Relaxed surfaces of Cu2CdSnSe4 (I-42m)

Miller indices refer to the conventional cell with roughly a = 5.8 Å, c = 11.3 Å. A slab's termination, or an adsorbate's site, needn't be the most stable one. Unless it was free, the lattice is the bulk crystal's, which may come from another functional.

A (001) slab (3 Cd, 6 Cu, 12 Se and 3 Sn atoms), relaxed in PBEsol:
24
Lattice="5.8058 0 0 0 5.8058 0 0 0 31.4674" pbc="T T F"
Se 1.528 1.271 8.399
Cu 0 2.903 8.402
Se 4.278 4.535 8.399
Cd 2.903 2.903 9.988
Sn 0 0 10.052
Se 4.37 1.438 11.66
Se 1.436 4.367 11.66
Cu 2.903 0 12.884
Cu 0 2.903 12.885
Se 1.474 1.474 14.114
Se 4.332 4.332 14.114
Cd 0 0 15.734
Sn 2.903 2.903 15.734
Se 4.332 1.474 17.353
Se 1.474 4.332 17.353
Cu 2.903 0 18.583
Cu 0 2.903 18.582
Se 1.436 1.438 19.807
Se 4.37 4.367 19.807
Sn 0 0 21.416
Cd 2.903 2.903 21.479
Se 4.278 1.271 23.069
Cu 0 2.903 23.066
Se 1.528 4.535 23.069

A (112) slab (4 Cd, 8 Cu, 16 Se and 4 Sn atoms), relaxed in PBEsol with the first 16 atoms held:
32
Lattice="7.0211 0 0 0 8.2106 0 0 0 25.3187" pbc="T T F"
Cd 2.22 0 10.52
Cu 5.731 2.053 10.52
Sn 2.22 4.105 10.52
Cu 5.731 6.158 10.52
Se 6.745 4.105 11.212
Se 6.708 0 11.264
Se 3.535 2.084 11.468
Se 3.535 6.126 11.468
Sn 6.841 0 13.851
Cu 3.33 2.053 13.851
Cd 6.841 4.105 13.851
Cu 3.33 6.158 13.851
Se 4.345 0 14.543
Se 4.307 4.105 14.594
Se 1.134 2.021 14.798
Se 1.134 6.19 14.798
Sn 4.75 0 6.599
Cu 1.217 1.995 7.824
Cu 1.217 6.216 7.824
Se 2.372 0 7.854
Se 2.195 4.105 7.877
Cd 4.808 4.105 7.875
Se 5.948 1.858 8.134
Se 5.948 6.353 8.134
Cu 0.916 2.052 17.203
Sn 4.38 4.105 17.211
Cu 0.916 6.159 17.203
Cd 4.31 0 17.269
Se 1.796 0 17.915
Se 1.899 4.105 17.918
Se 5.697 2.094 18.081
Se 5.697 6.117 18.081

A (110) slab (3 Cd, 6 Cu, 12 Se and 3 Sn atoms), relaxed in PBEsol with the first 8 atoms held:
24
Lattice="7.0211 0 0 -2.2202 6.6608 0 0 0 24.675" pbc="T T F"
Cd 0 0 11.295
Se 2.533 0.743 11.295
Sn 2.4 3.33 11.295
Se 4.897 4.022 11.295
Cu 3.511 0 13.348
Cu -1.11 3.33 13.348
Se 1.086 4.278 13.316
Se 5.706 0.948 13.38
Sn 6.932 0.064 6.926
Se 2.512 0.537 7.14
Se 5.086 4.108 7.14
Cd 2.855 3.003 7.705
Cu 3.534 0.025 9.219
Se 5.754 0.913 9.195
Cu 5.895 3.3 9.219
Se 1.105 4.264 9.251
Se 2.451 0.808 15.329
Se 4.809 4.08 15.329
Sn 6.997 0.017 15.445
Cd 2.211 3.467 15.645
Cu -0.769 3.125 16.903
Cu 1.593 6.402 16.903
Se 5.743 0.921 17.466
Se 0.98 4.354 17.711

A (102) slab (6 Cd, 12 Cu, 24 Se and 6 Sn atoms), relaxed in PBEsol:
48
Lattice="5.8058 0 0 0 16.2664 0 0 0 24.8567" pbc="T T F"
Se 1.669 2.305 7.085
Se 1.416 10.398 7.118
Se 1.373 6.014 7.25
Se 1.367 14.159 7.27
Cd 0.419 0.271 7.91
Cu 0.444 4.038 7.989
Cu 0.268 12.217 7.983
Sn 0.579 8.267 8.184
Cu 2.611 1.944 9.199
Cu 2.54 10.074 9.196
Se 4.349 3.712 9.337
Se 4.162 11.942 9.262
Cd 2.947 5.894 9.354
Sn 2.84 14.166 9.351
Se 4.179 0.114 9.548
Se 4.184 8.28 9.496
Se 1.393 1.821 11.278
Cu 5.703 8.009 11.335
Se 1.366 9.924 11.287
Cd 5.744 12.162 11.379
Cu 5.711 16.203 11.392
Sn 5.798 3.984 11.458
Se 1.407 6.157 11.539
Se 1.411 14.33 11.518
Se 4.31 7.882 13.318
Se 4.314 15.975 13.338
Sn 2.895 10.054 13.399
Cd 2.841 1.877 13.478
Cu 2.8 6.03 13.522
Cu 2.809 14.102 13.464
Se 4.269 4.115 13.57
Se 4.295 12.218 13.579
Se 1.276 13.924 15.309
Se 1.281 5.758 15.361
Cd 0.044 8.145 15.503
Se 1.446 10.327 15.52
Sn 5.742 16.139 15.505
Se 1.259 2.097 15.595
Cu 5.443 3.964 15.661
Cu 5.514 12.095 15.658
Sn 3.482 5.772 16.673
Cu 3.171 1.822 16.874
Cu 3.347 10.001 16.867
Cd 3.322 13.768 16.947
Se 4.276 8.024 17.607
Se 4.27 16.146 17.587
Se 4.319 3.64 17.739
Se 4.572 11.734 17.771

A (111) slab (6 Cd, 12 Cu, 24 Se and 6 Sn atoms), relaxed in PBEsol with the first 19 atoms held:
48
Lattice="8.2106 0 0 -4.1053 12.1087 0 0 0 25.4469" pbc="T T F"
Se 0 8.486 10.533
Cd 0 3.967 11.052
Sn 4.105 3.967 11.052
Se 2.084 5.491 11.602
Se 6.126 5.491 11.602
Cu 2.053 0.591 12.018
Cu 6.158 0.591 12.018
Se 4.105 1.757 12.404
Se 0 1.735 12.464
Sn 0 9.325 12.983
Cd 4.105 9.325 12.983
Se -2.021 10.85 13.533
Se 2.021 10.85 13.533
Cu 2.053 5.95 13.949
Cu 6.158 5.95 13.949
Se 0 7.115 14.335
Se 4.105 7.094 14.395
Sn 0 2.575 14.914
Cd 4.105 2.575 14.914
Sn 0 5.54 6.819
Se -1.898 7.172 7.706
Se 1.898 7.172 7.706
Cd 4.105 5.917 7.911
Se 4.105 3.314 8.521
Se 0 3.378 8.475
Sn 4.105 10.551 8.588
Cu 2.014 2.27 8.792
Cu 6.197 2.27 8.792
Se 1.879 0.116 9.667
Se 6.332 0.116 9.667
Cd 0 10.972 9.731
Cu -2.099 7.358 10.066
Cu 2.099 7.358 10.066
Se 4.105 8.617 10.462
Se 2.038 4.117 15.419
Se 6.173 4.117 15.419
Cu -2.039 11.427 15.865
Cu 2.039 11.427 15.865
Se 0 0.435 16.311
Se 4.105 0.396 16.298
Sn 4.105 8.072 16.827
Cd 0 7.928 16.952
Se -2.077 9.526 17.331
Se 2.077 9.526 17.331
Cu 2.029 5.266 17.445
Cu 6.182 5.266 17.445
Se 4.105 5.911 18.222
Se 0 5.726 18.347

A (211) slab (5 Cd, 10 Cu, 20 Se and 5 Sn atoms), relaxed in PBEsol with the first 14 atoms held:
40
Lattice="7.0211 0 0 -0.1802 10.8017 0 0 0 26.7354" pbc="T T F"
Cu 1.11 2.3 11.318
Se 2.316 8.601 11.688
Sn 6.841 9.241 11.951
Se 0.906 4.492 12.253
Cu 5.731 5.381 12.584
Se 0.133 0.833 12.934
Cd 4.621 1.52 13.217
Se 5.526 7.597 13.46
Cu 3.33 8.461 13.85
Se 4.717 3.961 14.219
Sn 2.22 4.601 14.482
Se 3.126 10.653 14.785
Cu 1.11 0.74 15.115
Se 2.353 6.994 15.466
Se 3.139 2.391 7.361
Se 2.62 10.715 7.703
Se 1.133 6.099 8.103
Cu 1.52 3.817 8.168
Cd 0.308 10.685 8.773
Se 6.968 2.404 9.22
Cu 6.274 6.733 9.285
Sn 4.485 3.046 9.525
Se 5.561 9.013 9.673
Cu 3.204 10.076 9.935
Se 4.669 5.461 10.435
Cd 2.058 6.192 10.491
Se 3.27 1.383 11.055
Cd 6.777 7.506 15.745
Se 0.874 2.957 15.995
Cu 5.638 3.773 16.448
Se 6.813 10.061 16.557
Sn 4.334 10.741 17.08
Se 5.514 5.958 17.44
Cu 3.215 6.913 17.774
Cd 2.581 3.463 17.877
Se 4.848 2.264 18.11
Cu 1.265 9.265 18.101
Se 3.409 9.092 18.801
Sn 0.32 7.025 19.075
Se 2.333 5.436 19.466

A (111) slab (6 Cd, 12 Cu, 24 Se and 6 Sn atoms), relaxed in PBEsol with the first 20 atoms held:
48
Lattice="8.2106 0 0 -4.1053 12.1087 0 0 0 25.5504" pbc="T T F"
Se 2.021 0.133 10.636
Se 6.19 0.133 10.636
Cu -2.053 7.342 11.052
Cu 2.053 7.342 11.052
Se 4.105 8.507 11.438
Se 0 8.486 11.498
Cd 0 3.967 12.018
Sn 4.105 3.967 12.018
Se 2.084 5.491 12.567
Se 6.126 5.491 12.567
Cu 2.053 0.591 12.983
Cu 6.158 0.591 12.983
Se 0 1.735 13.429
Se 4.105 1.757 13.37
Sn 0 9.325 13.949
Cd 4.105 9.325 13.949
Se -2.021 10.85 14.498
Se 2.021 10.85 14.498
Cu 2.053 5.95 14.914
Cu 6.158 5.95 14.914
Se 0 10.078 7.368
Sn 0 5.361 7.534
Se 4.105 10.055 7.565
Cu -2.01 9.088 7.814
Cu 2.01 9.088 7.814
Se -1.871 6.924 8.696
Se 1.871 6.924 8.696
Cd 4.105 5.73 8.763
Se 0 3.397 9.41
Se 4.105 3.206 9.487
Cu 1.976 2.237 9.68
Cu 6.235 2.237 9.68
Cd 0 10.688 9.879
Sn 4.105 10.721 10.021
Se 0 7.122 15.329
Se 4.105 7.116 15.388
Sn 0 2.607 15.891
Cd 4.105 2.483 15.991
Se 2.025 4.085 16.404
Se 6.186 4.085 16.404
Cu -2.045 11.503 16.824
Cu 2.045 11.503 16.824
Se 0 0.479 17.314
Cd 0 8.676 17.446
Se 4.105 0.336 17.475
Sn 4.105 8.033 17.861
Se -2.168 9.66 18.378
Se 2.168 9.66 18.378

A (323) slab (7 Cd, 14 Cu, 28 Se and 7 Sn atoms), relaxed in PBEsol with the first 21 atoms held:
56
Lattice="10.8032 0 0 -4.4459 11.9879 0 0 0 24.6543" pbc="T T F"
Cd 1.677 10.252 10.526
Se 0.947 7.728 10.782
Cu -2.164 11.534 10.896
Se -3.065 9.319 10.976
Sn 9.243 0.827 11.267
Se 4.116 10.33 11.535
Cu 5.402 2.109 11.637
Se 0.031 11.895 11.775
Cd 1.56 3.39 12.008
Se 0.83 0.866 12.264
Cu 8.522 4.672 12.379
Se 7.621 2.458 12.459
Sn 4.68 5.953 12.749
Se 3.999 3.469 13.017
Cu 0.839 7.235 13.12
Se -0.086 5.033 13.257
Cd -3.003 8.516 13.49
Se 7.07 5.992 13.747
Se 3.058 7.584 13.941
Cu 3.959 9.798 13.861
Sn 0.117 11.079 14.232
Se -2.157 8.624 7.35
Se 6.204 9.052 7.628
Sn 3.134 2.642 7.722
Cu -0.755 10.369 7.936
Se 1.536 10.647 7.937
Cd 6.318 11.519 8.304
Cu 6.727 0.737 8.548
Se 2.416 0.237 8.614
Se 9.017 1.433 8.707
Cu -0.71 3.462 9.215
Se 5.353 2.491 9.263
Se 1.54 4.023 9.418
Cd 6.201 4.863 9.634
Sn -1.45 7.746 9.743
Se 8.722 5.198 10.021
Cu 2.4 6.098 9.978
Cu 5.594 9.136 9.963
Se 4.607 6.825 10.251
Se -0.55 8.57 14.429
Cu 0.758 0.289 14.62
Se 6.135 10.058 14.824
Cd 7.534 1.695 15.072
Se 2.477 11.09 15.197
Cu 3.818 2.82 15.343
Se 2.939 0.613 15.49
Sn -0.092 4.065 15.682
Se 10.054 1.62 15.896
Cu 6.861 5.495 16.147
Cd 3.492 6.196 16.125
Cu -1.495 7.441 16.178
Se 5.925 3.304 16.271
Se 2.253 4.052 16.738
Sn 7.098 8.617 16.863
Se -1.727 5.416 17.146
Se 5.459 6.79 17.635

A (321) slab (7 Cd, 14 Cu, 28 Se and 7 Sn atoms), relaxed in PBEsol with the first 23 atoms held:
56
Lattice="7.0211 0 0 2.04 17.1506 0 0 0 26.9325" pbc="T T F"
Cu 1.11 2.742 11.372
Se 6.974 12.213 11.593
Cd 4.44 12.934 11.771
Se 0.906 5.048 11.973
Cu 5.731 5.976 12.169
Se 4.536 15.496 12.402
Sn 2.04 16.168 12.568
Se 5.526 8.297 12.709
Cu 3.33 9.209 12.966
Se 7.154 1.529 13.187
Cd 4.621 2.251 13.365
Se 3.126 11.515 13.568
Cu 7.951 12.443 13.764
Se 4.717 4.813 13.997
Sn 2.22 5.484 14.162
Se 7.746 14.764 14.303
Cu 5.551 15.677 14.561
Se 2.353 7.996 14.781
Cd 6.841 8.718 14.959
Se 3.306 0.832 15.162
Cu 1.11 1.76 15.358
Se 6.937 11.28 15.591
Sn 4.44 11.952 15.757
Se 3.382 2.903 7.198
Se 7.71 5.942 7.763
Cu 1.487 3.813 8.06
Se 5.57 9.301 8.744
Cu 6.019 7.02 8.816
Se 7.12 2.384 9.254
Sn 4.697 3.237 9.289
Se 3.219 12.549 9.498
Cu 3.676 10.324 9.637
Cd 2.021 6.393 9.913
Se 4.588 5.715 10.112
Se 7.924 15.882 10.297
Cu 8.407 13.603 10.36
Se 2.279 8.894 10.846
Sn 6.826 9.692 10.926
Se 3.344 1.895 11.102
Cu 5.965 16.795 11.114
Se 0.988 4.103 15.974
Cd 2.469 15.583 16.085
Cu 5.707 4.922 16.186
Se 4.736 14.41 16.439
Se 5.705 7.265 16.807
Cu 3.363 8.12 16.913
Se 0.143 0.673 17.236
Se 2.952 10.606 17.42
Sn 4.553 1.05 17.543
Cd 2.907 4.875 17.646
Cu 7.562 10.483 17.686
Se 5.065 3.6 18.047
Cd 4.803 9.413 18.704
Se 2.648 7.083 18.941
Sn 7.026 7.027 19.27
Se 7.031 9.717 19.788

A (215) slab (6 Cd, 12 Cu, 24 Se and 6 Sn atoms), relaxed in PBEsol with the first 19 atoms held:
48
Lattice="10.8032 0 0 -3.003 10.3775 0 0 0 24.5821" pbc="T T F"
Se 7.745 6.321 10.542
Sn 1.443 2.164 10.615
Se 9.856 3.161 10.661
Cu 0.721 9.202 11.043
Se -1.474 10.078 11.412
Cd 3.003 5.863 11.471
Se 0.564 6.871 11.557
Cu 5.285 2.524 11.899
Se 3.065 3.343 12.255
Sn 4.563 9.563 12.328
Se 5.176 0.182 12.374
Cu 6.845 6.224 12.756
Se 4.649 7.099 13.124
Cd 9.126 2.885 13.184
Se 6.688 3.893 13.27
Cu -2.399 9.923 13.612
Se 9.188 0.364 13.967
Sn -0.117 6.584 14.04
Se 8.296 7.581 14.086
Se -2.288 8.876 7.232
Se 0.049 5.229 7.755
Se 2.046 2.232 8.116
Sn -0.355 7.656 8.139
Cu 2.185 4.555 8.338
Sn 6.523 5.214 8.42
Cd 4.339 1.313 8.794
Se 1.679 9.106 8.776
Se 3.949 5.9 8.978
Cu 3.768 8.169 9.174
Se 6.196 2.813 9.687
Cd 7.718 8.82 9.719
Se 5.278 9.801 9.816
Cu 8.212 1.734 9.928
Cu -0.83 5.582 9.982
Cu 2.443 2.984 14.544
Se 0.147 4.069 14.672
Cd 1.274 10.247 14.929
Se 1.888 0.826 15.119
Cu 3.787 6.916 15.39
Se 1.503 7.698 15.625
Sn 5.889 3.472 15.721
Cu 4.743 10.231 15.722
Se 3.587 4.576 15.835
Cu 9.211 4.364 16.051
Cd 6.84 7.004 16.201
Se 5.975 1.067 16.579
Se 4.834 8.299 16.989
Se 7.446 4.742 17.368

A (213) slab (5 Cd, 10 Cu, 20 Se and 5 Sn atoms), relaxed in PBEsol with the first 14 atoms held:
40
Lattice="7.0211 0 0 2.4004 12.7583 0 0 0 24.9312" pbc="T T F"
Se 4.525 11.708 10.537
Cd 4.621 3.094 10.941
Se 5.935 0.834 11.311
Cu 1.11 5.075 11.477
Se 2.087 2.9 11.658
Sn 4.621 7.057 12.012
Se 5.935 4.858 12.4
Cu 8.131 9.038 12.548
Se 2.124 6.876 12.68
Cd 4.621 11.02 13.084
Se 5.935 8.76 13.455
Cu 5.731 0.243 13.62
Se 2.087 10.826 13.802
Sn 2.22 2.224 14.156
Sn 7.057 3.806 7.203
Se 7.295 12.67 7.369
Cu 3.435 1.605 7.862
Se 1.125 1.558 8.015
Se 4.55 3.633 8.346
Cu 3.487 5.595 8.864
Se 1.19 5.396 9.105
Cd 7.078 7.644 9.343
Se 4.471 7.641 9.426
Sn 7.016 11.988 9.743
Cu 3.556 9.718 9.929
Se 8.273 9.721 10.241
Cu 1.067 1.192 10.319
Se 5.933 12.75 14.582
Se 6.647 2.285 14.652
Cu 5.5 4.487 14.728
Cd 1.966 6.041 15.257
Se 3.433 3.867 15.661
Cu 5.713 8.046 15.758
Cd 7.005 0.392 16.212
Se 6.599 5.918 16.179
Sn 2.078 9.761 16.232
Cu 5.329 11.435 16.404
Se 3.5 7.719 16.599
Se 6.702 9.718 17.118
Se 3.383 11.486 17.731

A (101) slab (6 Cd, 12 Cu, 24 Se and 6 Sn atoms), relaxed in PBEsol with the first 22 atoms held:
48
Lattice="7.0211 0 0 -2.2202 10.5726 0 0 0 29.8982" pbc="T T F"
Se 1.315 4.161 11.785
Se 3.715 9.447 11.785
Cd 4.621 1.09 12.363
Cd 0 6.376 12.363
Se 2.087 0.622 12.94
Se 4.488 5.908 12.94
Cu 1.11 2.684 13.656
Cu 3.511 7.97 13.656
Se 5.935 2.112 14.412
Se 1.315 7.398 14.412
Sn 4.621 4.278 14.949
Sn 0 9.564 14.949
Se 2.124 3.842 15.486
Se 4.525 9.129 15.486
Cu 5.731 0.586 16.242
Cu 1.11 5.872 16.242
Se -1.086 5.251 16.958
Se 1.315 10.537 16.958
Cd 2.22 2.18 17.535
Cd 4.621 7.466 17.535
Se -0.313 1.712 18.113
Se 2.087 6.998 18.113
Se 0.047 4.987 7.75
Se 2.22 9.753 7.741
Cd 4.406 10.537 8.609
Cu 4.017 1.068 8.993
Se 3.503 6.137 9.02
Cu -1.241 6.405 9.057
Se 1.598 1.285 9.261
Sn 0.085 3.441 9.655
Sn 2.314 8.198 9.893
Se 4.651 2.808 10.354
Se -0.241 8.077 10.354
Cu 3.475 4.876 11.011
Cu -1.175 10.217 10.984
Cu 5.925 3.83 18.891
Cu 1.234 9.09 18.935
Se 3.618 3.254 19.46
Se -1.063 8.535 19.561
Sn 2.071 5.233 20.045
Sn 6.956 0.216 20.208
Se 2.118 10.563 20.646
Cu 5.403 6.642 20.784
Cu 2.643 1.761 20.904
Se -0.265 4.753 20.89
Cd 2.58 8.275 21.429
Se 3.499 6.087 22.077
Se 0.979 1.11 22.275
